Relaxed structures: Pmn21 Cu2MgSiSe4(010) on R-3m Ca2AsI(0001)

2 cells of Cu2MgSiSe4(010) on 6 of Ca2AsI(0001), with [100] along [1-100]; the film is strained by +1.0% and −4.3% in the plane and +2.1% along its normal. The learned potential PET-MAD placed the film on the substrate, for up to three pairs of terminations. DFT then relaxed up to 6 Å on each side of the interface, with the rest of the substrate held and the rest of the film rigid, and the same atoms of each slab alone.

The interface (18 As, 36 Ca, 32 Cu, 18 I, 16 Mg, 64 Se and 16 Si atoms), relaxed in r2SCAN+rVV10:
200
Lattice="-6.5579 -3.7862 0 6.5579 -11.3587 0 0 0 64" pbc="T T F"
I 4.244 -10.173 6.998
I 2.058 -6.387 6.998
I -0.128 -2.601 6.998
Ca 4.221 -7.662 9.011
Ca 2.035 -3.876 9.011
Ca -0.151 -0.089 9.011
Ca 2.301 -11.297 9.203
Ca 0.115 -7.511 9.203
Ca -2.071 -3.725 9.203
As -0.002 -12.624 10.431
As -2.188 -8.838 10.431
As -4.374 -5.052 10.431
As 2.182 -8.841 10.69
As -0.004 -5.055 10.69
As -2.19 -1.269 10.69
Ca -0.058 -10.132 11.956
Ca 4.423 -10.07 12.039
Ca -2.244 -6.346 11.956
Ca 2.237 -6.284 12.039
Ca -4.43 -2.56 11.956
Ca 0.051 -2.498 12.039
I 2.186 -11.359 14.248
I 0 -7.572 14.248
I 4.372 -7.572 14.248
I -2.186 -3.786 14.248
I 2.186 -3.786 14.248
I 0 0 14.248
Ca 0 -12.621 16.507
Ca -2.186 -8.835 16.507
Ca 2.186 -8.835 16.507
Ca -4.372 -5.048 16.507
Ca 0 -5.048 16.507
Ca -2.186 -1.262 16.507
As 0 -10.097 17.95
As 4.372 -10.097 17.95
As -2.186 -6.31 17.95
As 2.186 -6.31 17.95
As -4.372 -2.524 17.95
As 0 -2.524 17.95
Ca 2.186 -11.359 19.393
Ca 0 -7.572 19.393
Ca 4.372 -7.572 19.393
Ca -2.186 -3.786 19.393
Ca 2.186 -3.786 19.393
Ca 0 0 19.393
I 0 -12.621 21.652
I -2.186 -8.835 21.652
I 2.186 -8.835 21.652
I -4.372 -5.048 21.652
I 0 -5.048 21.652
I -2.186 -1.262 21.652
Ca -0.025 -2.533 23.827
Ca 2.225 -13.819 23.92
Ca 4.308 -10.102 23.894
Ca 2.155 -6.363 23.879
Ca -2.113 -6.301 23.904
Ca 0.035 -10.082 23.981
As 0.005 -15.117 25.192
As -4.345 -7.577 25.165
As 4.369 -7.575 25.297
As -2.179 -3.779 25.373
As 2.172 -11.345 25.504
As 0.003 -7.592 25.477
Ca -4.435 -5.093 26.591
Ca -0.102 -12.701 26.731
Ca -2.31 -8.872 26.713
Ca 0.126 -4.972 26.785
Ca -2.051 -1.199 26.812
Ca 2.306 -8.748 26.957
I 0.161 -2.469 28.622
I 2.237 -6.09 28.912
I 4.56 -10.134 28.961
Se -1.381 -10.863 31.311
Se 1.701 -9.093 31.334
Se -4.66 -5.157 31.436
Se -1.609 -3.39 31.438
Cu -0.44 -12.826 32.106
Cu 2.914 -10.906 32.117
Cu -3.714 -7.138 32.171
Cu -0.376 -5.207 32.173
Se -1.379 -7.322 32.302
Se 1.892 -13.004 32.358
Si -0.217 -9.335 32.526
Si -3.498 -3.645 32.654
Mg 3.131 -7.537 32.757
Mg -0.167 -1.84 32.837
Se 5.082 -10.939 32.99
Se 1.809 -5.275 32.986
Mg 1.402 -12.135 34.742
Se 0.107 -9.899 34.736
Mg -1.864 -6.48 34.724
Se -3.16 -4.234 34.84
Si 4.691 -10.264 35.143
Si 1.423 -4.604 35.148
Se 3.544 -8.278 35.166
Se 0.277 -2.617 35.212
Cu -1.868 -10.169 36.08
Cu 1.329 -8.322 36.081
Cu -5.172 -4.48 36.099
Cu -1.944 -2.613 36.102
Se 0.12 -13.823 36.236
Se 3.501 -11.868 36.24
Se -3.147 -8.155 36.236
Se 0.225 -6.206 36.241
Se -1.358 -10.915 38.332
Se 1.738 -9.118 38.339
Se -4.637 -5.235 38.332
Se -1.541 -3.439 38.339
Cu -0.312 -13.071 38.487
Cu 3.04 -11.115 38.493
Cu -3.591 -7.391 38.487
Cu -0.239 -5.435 38.493
Se 1.901 -13.016 39.414
Se -1.378 -7.337 39.414
Si -0.219 -9.317 39.501
Si -3.498 -3.637 39.501
Mg 3.073 -7.428 39.715
Mg -0.206 -1.749 39.715
Se 5.044 -10.894 39.796
Se 1.765 -5.214 39.796
Se 0.128 -9.943 41.675
Se -3.151 -4.264 41.675
Mg 1.431 -12.162 41.762
Mg -1.848 -6.483 41.762
Si 4.701 -10.266 41.971
Si 1.422 -4.587 41.971
Se 3.544 -8.287 42.06
Se 0.265 -2.607 42.06
Cu -1.875 -10.172 42.981
Cu 1.329 -8.332 42.986
Cu -5.154 -4.492 42.981
Cu -1.95 -2.653 42.986
Se 0.098 -13.857 43.136
Se 3.558 -11.858 43.141
Se -3.181 -8.178 43.136
Se 0.279 -6.179 43.141
Se -1.358 -10.915 45.233
Se 1.738 -9.118 45.24
Se -4.637 -5.235 45.233
Se -1.541 -3.439 45.24
Cu -0.312 -13.071 45.388
Cu 3.04 -11.115 45.394
Cu -3.591 -7.391 45.388
Cu -0.239 -5.435 45.394
Se 1.901 -13.016 46.315
Se -1.378 -7.337 46.315
Si -0.219 -9.317 46.402
Si -3.498 -3.637 46.402
Mg 3.073 -7.428 46.616
Mg -0.206 -1.749 46.616
Se 5.044 -10.894 46.697
Se 1.765 -5.214 46.697
Se 0.128 -9.943 48.576
Se -3.151 -4.264 48.576
Mg 1.431 -12.162 48.663
Mg -1.848 -6.483 48.663
Si 4.701 -10.266 48.872
Si 1.422 -4.587 48.872
Se 3.544 -8.287 48.961
Se 0.265 -2.607 48.961
Cu -1.875 -10.172 49.882
Cu 1.329 -8.332 49.886
Cu -5.154 -4.492 49.882
Cu -1.95 -2.653 49.886
Se 0.098 -13.857 50.037
Se 3.558 -11.858 50.042
Se -3.181 -8.178 50.037
Se 0.279 -6.179 50.042
Se -1.358 -10.915 52.135
Se 1.738 -9.118 52.141
Se -4.637 -5.235 52.135
Se -1.541 -3.439 52.141
Cu -0.312 -13.071 52.289
Cu 3.04 -11.115 52.295
Cu -3.591 -7.391 52.289
Cu -0.239 -5.435 52.295
Se 1.903 -13.015 53.175
Se -1.376 -7.335 53.175
Si -0.224 -9.308 53.257
Si -3.503 -3.628 53.257
Se 5.029 -10.862 53.625
Mg 3.065 -7.418 53.576
Se 1.75 -5.182 53.625
Mg -0.214 -1.739 53.576
Se 0.152 -9.966 55.406
Se -3.127 -4.286 55.406
Mg 1.467 -12.243 55.559
Mg -1.812 -6.564 55.559
Si 4.683 -10.243 55.827
Si 1.404 -4.564 55.827
Se 3.524 -8.234 55.992
Se 0.245 -2.555 55.992
Cu -2.058 -9.875 56.151
Cu 1.173 -8.008 56.158
Cu -5.337 -4.195 56.151
Cu -2.106 -2.329 56.158
Se 0.041 -13.77 57.019
Se 3.498 -11.77 57.023
Se -3.238 -8.09 57.019
Se 0.219 -6.09 57.023

The strained slab of Pmn21 Cu2MgSiSe4(010) alone (32 Cu, 16 Mg, 64 Se and 16 Si atoms), relaxed in r2SCAN+rVV10:
128
Lattice="-6.5579 -3.7862 0 6.5579 -11.3587 0 0 0 40.32" pbc="T T F"
Se -1.423 -10.864 7.329
Se 1.71 -9.055 7.327
Se -4.702 -5.186 7.329
Se -1.569 -3.375 7.327
Cu -0.444 -12.787 8.172
Cu 2.881 -10.867 8.173
Cu -3.722 -7.108 8.173
Cu -0.398 -5.186 8.172
Se 1.892 -12.993 8.306
Se -1.386 -7.313 8.307
Si -0.221 -9.327 8.499
Si -3.5 -3.648 8.499
Mg 3.115 -7.535 8.813
Mg -0.164 -1.856 8.813
Se 5.079 -10.941 8.965
Se 1.8 -5.262 8.965
Mg 1.415 -12.162 10.717
Se 0.121 -9.915 10.704
Mg -1.864 -6.482 10.718
Se -3.158 -4.235 10.704
Si 4.697 -10.279 11.128
Si 1.419 -4.6 11.128
Se 3.554 -8.293 11.197
Se 0.275 -2.614 11.197
Cu -1.847 -10.159 12.05
Cu -5.126 -4.48 12.05
Cu 1.314 -8.331 12.054
Cu -1.965 -2.652 12.054
Se 0.13 -13.841 12.215
Se 3.507 -11.886 12.22
Se -3.149 -8.162 12.215
Se 0.228 -6.207 12.22
Se -1.362 -10.914 14.304
Se 1.734 -9.117 14.31
Se -4.641 -5.234 14.304
Se -1.545 -3.438 14.31
Cu -0.315 -13.07 14.458
Cu 3.037 -11.114 14.464
Cu -3.594 -7.39 14.458
Cu -0.242 -5.434 14.464
Se 1.897 -13.015 15.385
Se -1.382 -7.336 15.385
Si -0.222 -9.316 15.472
Si -3.501 -3.636 15.472
Mg 3.07 -7.428 15.686
Mg -0.209 -1.748 15.686
Se 5.041 -10.893 15.767
Se 1.762 -5.213 15.767
Se 0.125 -9.942 17.646
Se -3.154 -4.263 17.646
Mg 1.427 -12.161 17.733
Mg -1.852 -6.482 17.733
Si 4.698 -10.265 17.942
Si 1.419 -4.586 17.942
Se 3.541 -8.286 18.031
Se 0.262 -2.607 18.031
Cu -1.878 -10.171 18.952
Cu 1.325 -8.331 18.957
Cu -5.157 -4.492 18.952
Cu -1.954 -2.652 18.957
Se 0.095 -13.856 19.107
Se 3.555 -11.857 19.112
Se -3.184 -8.177 19.107
Se 0.276 -6.178 19.112
Se -1.362 -10.914 21.205
Se 1.734 -9.117 21.211
Se -4.641 -5.234 21.205
Se -1.545 -3.438 21.211
Cu -0.315 -13.07 21.359
Cu 3.037 -11.114 21.365
Cu -3.594 -7.39 21.359
Cu -0.242 -5.434 21.365
Se 1.897 -13.015 22.286
Se -1.382 -7.336 22.286
Si -0.222 -9.316 22.373
Si -3.501 -3.636 22.373
Mg 3.07 -7.428 22.587
Mg -0.209 -1.748 22.587
Se 5.041 -10.893 22.668
Se 1.762 -5.213 22.668
Se 0.125 -9.942 24.547
Se -3.154 -4.263 24.547
Mg 1.427 -12.161 24.634
Mg -1.852 -6.482 24.634
Si 4.698 -10.265 24.844
Si 1.419 -4.586 24.844
Se 3.541 -8.286 24.932
Se 0.262 -2.607 24.932
Cu -1.878 -10.171 25.853
Cu 1.325 -8.331 25.858
Cu -5.157 -4.492 25.853
Cu -1.954 -2.652 25.858
Se 0.095 -13.856 26.008
Se 3.555 -11.857 26.013
Se -3.184 -8.177 26.008
Se 0.276 -6.178 26.013
Se -1.362 -10.914 28.106
Se 1.734 -9.117 28.112
Se -4.641 -5.234 28.106
Se -1.545 -3.438 28.112
Cu -0.315 -13.07 28.26
Cu 3.037 -11.114 28.266
Cu -3.594 -7.39 28.26
Cu -0.242 -5.434 28.266
Se 1.9 -13.014 29.146
Se -1.379 -7.334 29.146
Si -0.227 -9.307 29.228
Si -3.506 -3.628 29.228
Mg 3.061 -7.417 29.547
Mg -0.218 -1.738 29.547
Se 5.026 -10.861 29.596
Se 1.747 -5.181 29.596
Se 0.149 -9.965 31.377
Se -3.13 -4.285 31.377
Mg 1.464 -12.242 31.531
Mg -1.815 -6.563 31.531
Si 4.679 -10.242 31.798
Si 1.4 -4.563 31.798
Se 3.52 -8.233 31.963
Se 0.241 -2.554 31.963
Cu -2.061 -9.874 32.122
Cu 1.17 -8.007 32.13
Cu -5.34 -4.194 32.122
Cu -2.109 -2.328 32.13
Se 0.037 -13.769 32.99
Se 3.495 -11.769 32.994
Se -3.242 -8.089 32.99
Se 0.216 -6.09 32.994
